Computed properties of KGaCuAs2 (P-4m2)

This crystal was built from RbScCuN2 (P-4m2; itself a randomly generated crystal) by replacing Sc by Ga, then replacing N by As, then replacing Rb by K.

The geometry is from LDA (Quantum ESPRESSO, 50 Ry cutoff) under symmetry constraints. Values from the machine-learned potential PET-OMAD-S follow a separate relaxation.

Computing times, on virtual CPUs of a shared server
Method | k-points | One run
LDA (Quantum ESPRESSO) | 9×9×4 | 2.2 min on 4 CPUs
MS2 (GPAW) | 9×9×4 | not given
PET-OMAD-S | n/a | under 1 s on 1 CPU
One run is the wall time to compute the 5-atom cell from scratch, at fixed geometry with those k-points, plus any analysis of its bands, orbitals and charges, which differs between methods.

A machine-learned potential finds that this structure, once disturbed, distorts and gains at least 83 meV per atom. The density of states is a broadened average over interpolated bands, and can be 20% or more from the value at the Fermi level itself. The orbitals' densities at the program's own Fermi level add up to more than the LDA density of states. Two such values in three are over 10% too low, and some by half.

data_KGaCuAs2
_symmetry_space_group_name_H-M 'P-4m2'
_symmetry_Int_Tables_number 115
_cell_length_a 3.843
_cell_length_b 3.843
_cell_length_c 8.088
_cell_angle_alpha 90
_cell_angle_beta 90
_cell_angle_gamma 90
loop_
_atom_site_label
_atom_site_fract_x
_atom_site_fract_y
_atom_site_fract_z
As1 0 0.5 0.1912
Ga1 0.5 0.5 0
Cu1 0 0 0
K1 0 0 0.5

Property | LDA | PET-OMAD-S
Formation energy (eV/atom) | −0.199 | −0.212
Volume per atom (Å³) | 23.89 | 24.74
Density of states at E_F (states/eV per atom) | 0.20 | n/a

It has no band gap in LDA.

At 0 K, PET-OMAD-S finds it unstable against strain.